Relaxed crystal structures

MnSnF6 (R-3), relaxed in r2SCAN+U+rVV10:
{"group": "R-3", "cell": {"a": 5.097, "c": 14.452}, "sites": [["Mn", "3a", 0, 0, 0], ["Sn", "3b", 0, 0, 0.5], ["F", "18f", 0.0117, 0.361, 0.2466]]}

KMnF4 (P-1), relaxed in r2SCAN+U+rVV10:
{"group": "P-1", "cell": {"a": 3.235, "b": 4.553, "c": 5.813, "alpha": 89.81, "beta": 77.66, "gamma": 73.81}, "sites": [["Mn", "1a", 0, 0, 0], ["K", "1h", 0.5, 0.5, 0.5], ["F", "2i", 0.2903, 0.2704, 0.096], ["F", "2i", 0.9083, 0.8818, 0.3005]]}

K2MnF5 (C2/m), relaxed in r2SCAN+U+rVV10:
{"group": "I2/m", "cell": {"a": 12.916, "b": 8.123, "c": 5.667, "beta": 108.58}, "sites": [["K", "8j", 0.161, 0.2512, 0.4438], ["Mn", "4i", 0.1163, 0, -0.0628], ["F", "4i", 0.0324, 0, 0.2558], ["F", "4i", 0.223, 0, 0.7444], ["F", "4i", 0.2409, 0, 0.223], ["F", "8j", 0.1152, 0.2253, 0.9302]]}

Na2MnF5 (P-1), relaxed in r2SCAN+U+rVV10:
{"group": "P-1", "cell": {"a": 7.849, "b": 10.713, "c": 5.713, "alpha": 75.32, "beta": 73.82, "gamma": 79}, "sites": [["Na", "2i", 0.0198, 0.2237, 0.3682], ["Na", "2i", 0.3698, 0.474, 0.818], ["Na", "2i", 0.3842, 0.9695, 0.3078], ["Na", "2i", 0.4934, 0.7469, 0.7473], ["Mn", "2i", 0.2005, 0.0071, 0.8671], ["Mn", "2i", 0.2033, 0.5088, 0.3713], ["F", "2i", 0.013, 0.4016, 0.6887], ["F", "2i", 0.013, 0.9029, 0.206], ["F", "2i", 0.1995, 0.11, 0.0822], ["F", "2i", 0.2045, 0.6183, 0.5744], ["F", "2i", 0.2064, 0.8869, 0.6766], ["F", "2i", 0.2102, 0.3813, 0.195], ["F", "2i", 0.3596, 0.1093, 0.5555], ["F", "2i", 0.3696, 0.6067, 0.0658], ["F", "2i", 0.4023, 0.9067, 0.9599], ["F", "2i", 0.4036, 0.4079, 0.47]]}

Cs3Mn2F9 (Cm), relaxed in r2SCAN+U+rVV10:
{"group": "Cm", "cell": {"a": 10.946, "b": 5.962, "c": 7.769, "beta": 91.87}, "sites": [["Cs", "2a", 0, 0, 0], ["Cs", "2a", 0.3358, 0, 0.6382], ["Cs", "2a", 0.6547, 0, 0.3664], ["Mn", "2a", 0.3188, 0, 0.1532], ["Mn", "2a", 0.6681, 0, 0.8491], ["F", "2a", 0.5379, 0, 0.9936], ["F", "4b", 0.2563, 0.2319, 0.002], ["F", "2a", 0.1756, 0, 0.2982], ["F", "4b", 0.3983, 0.2151, 0.2797], ["F", "2a", 0.8037, 0, 0.7224], ["F", "4b", 0.5984, 0.2338, 0.7122]]}

NaMnF4 (C2/m), relaxed in HSE06:
{"group": "C2/m", "cell": {"a": 7.242, "b": 6.777, "c": 3.257, "beta": 94.04}, "sites": [["Na", "2a", 0, 0, 0], ["Mn", "2d", 0, 0.5, 0.5], ["F", "4h", 0, 0.232, 0.5], ["F", "4i", 0.3253, 0, 0.0505]]}
